Relaxed point defects in Na2MgI2Br2 (Cmmm)

Each is one defect in a periodic cell, named by the atoms that it adds and removes. Nearby atoms may have rearranged, and its site needn't be the most stable one. Unless it was free, the lattice is the bulk crystal's, which may come from another functional.

Ca in place of one Na atom (Br16CaI16Mg8Na15, charge +1), relaxed in r2SCAN+rVV10:
56
Lattice="-8.2766 0 8.2922 -8.2766 0 -8.2922 0 -12.4754 0" pbc="T T T"
Br -8.237 -8.998 -6.253
Mg -8.287 -6.173 -6.189
Br -8.266 -3.501 -6.237
I -6.199 -12.454 -4.17
I -10.343 -6.258 -4.165
I -6.212 -6.239 -4.171
I -10.346 -12.46 -4.14
Na -10.343 -9.361 -4.148
Na -6.203 -9.344 -4.068
Na -10.346 -3.125 -4.148
Na -6.213 -3.104 -4.135
Br -4.126 -9.753 -2.087
Br -8.283 -8.96 -2.086
Mg -8.272 -6.231 -2.071
Br -8.281 -3.528 -2.083
Br -12.43 -2.734 -2.067
Br -4.135 -2.707 -2.086
Mg -12.401 -0.064 -2.115
Mg -4.139 -0.005 -2.071
Br -12.446 -9.716 -2.049
I -14.517 -12.452 -0.004
I -10.397 -12.463 -0.012
I -6.209 -12.464 -0.005
I -2.066 -12.474 -0.007
Ca -14.479 -9.352 -0.006
Na -10.266 -9.359 -0.002
Na -6.205 -9.351 -0.001
Na -2.143 -9.369 -0.002
I -14.454 -6.251 -0.008
I -2.007 -6.26 -0.005
I -10.343 -6.249 -0.005
I -6.2 -6.242 -0.007
Na -14.487 -3.106 -0.002
Na -10.333 -3.126 -0.004
Na -6.208 -3.114 -0.002
Na -2.089 -3.128 -0.009
Br -12.445 -9.716 2.041
Br -4.126 -9.754 2.079
Br -8.283 -8.96 2.079
Mg -8.271 -6.232 2.059
Br -8.282 -3.528 2.074
Br -12.428 -2.731 2.06
Br -4.132 -2.71 2.075
Mg -12.398 -0.061 2.102
Mg -4.139 -0.007 2.058
I -10.346 -12.455 4.127
Na -10.344 -9.355 4.145
Na -6.205 -9.351 4.064
Na -10.343 -3.111 4.144
Na -6.209 -3.112 4.125
I -6.198 -12.458 4.16
I -10.344 -6.253 4.155
I -6.212 -6.246 4.159
Br -8.239 -8.997 6.244
Mg -8.288 -6.173 6.177
Br -8.264 -3.502 6.225

Ca in place of one Na atom (Br16CaI16Mg8Na15, charge -1), relaxed in r2SCAN+rVV10:
56
Lattice="-8.2766 0 8.2922 -8.2766 0 -8.2922 0 -12.4754 0" pbc="T T T"
Br -8.243 -9.043 -6.246
Mg -8.308 -6.17 -6.215
Br -8.275 -3.442 -6.239
I -10.317 -12.469 -4.151
I -10.375 -6.258 -4.153
I -6.2 -6.253 -4.165
Na -10.341 -9.366 -4.149
Na -6.199 -9.373 -4.096
Na -10.347 -3.127 -4.148
Na -6.208 -3.115 -4.141
I -6.218 -0.001 -4.141
Br -12.439 -9.669 -2.055
Br -4.125 -9.706 -2.092
Br -8.281 -9.013 -2.082
Mg -8.276 -6.234 -2.083
Br -8.281 -3.481 -2.085
Br -12.423 -2.795 -2.065
Br -4.136 -2.761 -2.071
Mg -12.382 -0.067 -2.088
Mg -4.13 -0.01 -2.074
I -6.211 -12.463 0.004
I -2.044 -12.458 0.006
I -14.495 -12.431 0.019
Ca -14.481 -9.352 -0.004
Na -10.289 -9.383 0.006
Na -6.204 -9.35 -0.001
Na -2.123 -9.333 -0.013
I -14.471 -6.274 -0.025
I -10.363 -6.257 -0.017
I -6.196 -6.24 -0.014
I -2.093 -6.231 -0.009
Na -14.486 -3.106 -0.001
Na -10.344 -3.137 -0.002
Na -6.208 -3.114 -0.002
Na -2.083 -3.109 -0.015
I -10.316 -0.014 -0.007
Br -12.448 -9.699 2.036
Br -4.126 -9.7 2.075
Br -8.283 -9.006 2.084
Mg -8.28 -6.225 2.062
Br -8.283 -3.473 2.058
Br -12.415 -2.84 2.076
Br -4.133 -2.756 2.076
Mg -12.374 -0.099 2.107
Mg -4.132 -0.003 2.07
Na -10.343 -9.356 4.144
Na -6.205 -9.332 4.095
I -10.386 -6.235 4.124
I -6.189 -6.226 4.126
Na -10.344 -3.115 4.144
Na -6.216 -3.102 4.125
I -6.207 -12.449 4.154
I -10.307 0.001 4.162
Br -8.237 -9.011 6.248
Mg -8.313 -6.135 6.173
Br -8.276 -3.394 6.209

Ca in place of one Na atom (Br16CaI16Mg8Na15, atomic moments summing to 0.3 μB), relaxed in r2SCAN+rVV10:
56
Lattice="-8.2766 0 8.2922 -8.2766 0 -8.2922 0 -12.4754 0" pbc="T T T"
Br -8.249 -9.013 -6.246
Mg -8.301 -6.171 -6.206
Br -8.271 -3.471 -6.237
I -10.357 -6.251 -4.158
I -6.214 -6.244 -4.165
I -10.342 -12.455 -4.145
I -6.216 -12.47 -4.147
Na -10.347 -9.352 -4.147
Na -6.206 -9.356 -4.09
Na -10.343 -3.109 -4.148
Na -6.212 -3.11 -4.136
Br -12.445 -9.698 -2.052
Br -4.13 -9.733 -2.091
Br -8.286 -8.983 -2.082
Mg -8.28 -6.233 -2.075
Br -8.283 -3.505 -2.081
Br -12.429 -2.762 -2.069
Br -4.137 -2.731 -2.076
Mg -12.398 -0.063 -2.097
Mg -4.139 -0.007 -2.075
I -6.212 -12.461 -0.001
I -2.063 -12.454 -0.001
I -14.505 -12.445 0.012
Ca -14.485 -9.356 -0.002
Na -10.286 -9.376 0.006
Na -6.205 -9.348 -0.001
Na -2.133 -9.335 -0.014
I -14.468 -6.265 -0.018
I -10.359 -6.253 -0.011
I -6.204 -6.239 -0.012
I -2.062 -6.232 -0.001
Na -14.485 -3.112 -0.002
Na -10.345 -3.131 -0.002
Na -6.209 -3.11 -0.002
Na -2.083 -3.101 -0.014
I -10.36 -0.004 -0.007
Br -12.452 -9.716 2.04
Br -4.13 -9.726 2.078
Br -8.286 -8.977 2.081
Mg -8.278 -6.227 2.061
Br -8.284 -3.503 2.063
Br -12.422 -2.793 2.073
Br -4.135 -2.728 2.075
Mg -12.39 -0.087 2.109
Mg -4.141 -0.001 2.066
I -10.329 -12.47 4.146
Na -10.346 -9.352 4.144
Na -6.211 -9.337 4.087
I -10.369 -6.239 4.134
I -6.202 -6.228 4.136
Na -10.344 -3.112 4.143
Na -6.216 -3.102 4.124
I -6.206 -12.452 4.158
Br -8.241 -8.996 6.246
Mg -8.305 -6.147 6.174
Br -8.272 -3.44 6.214
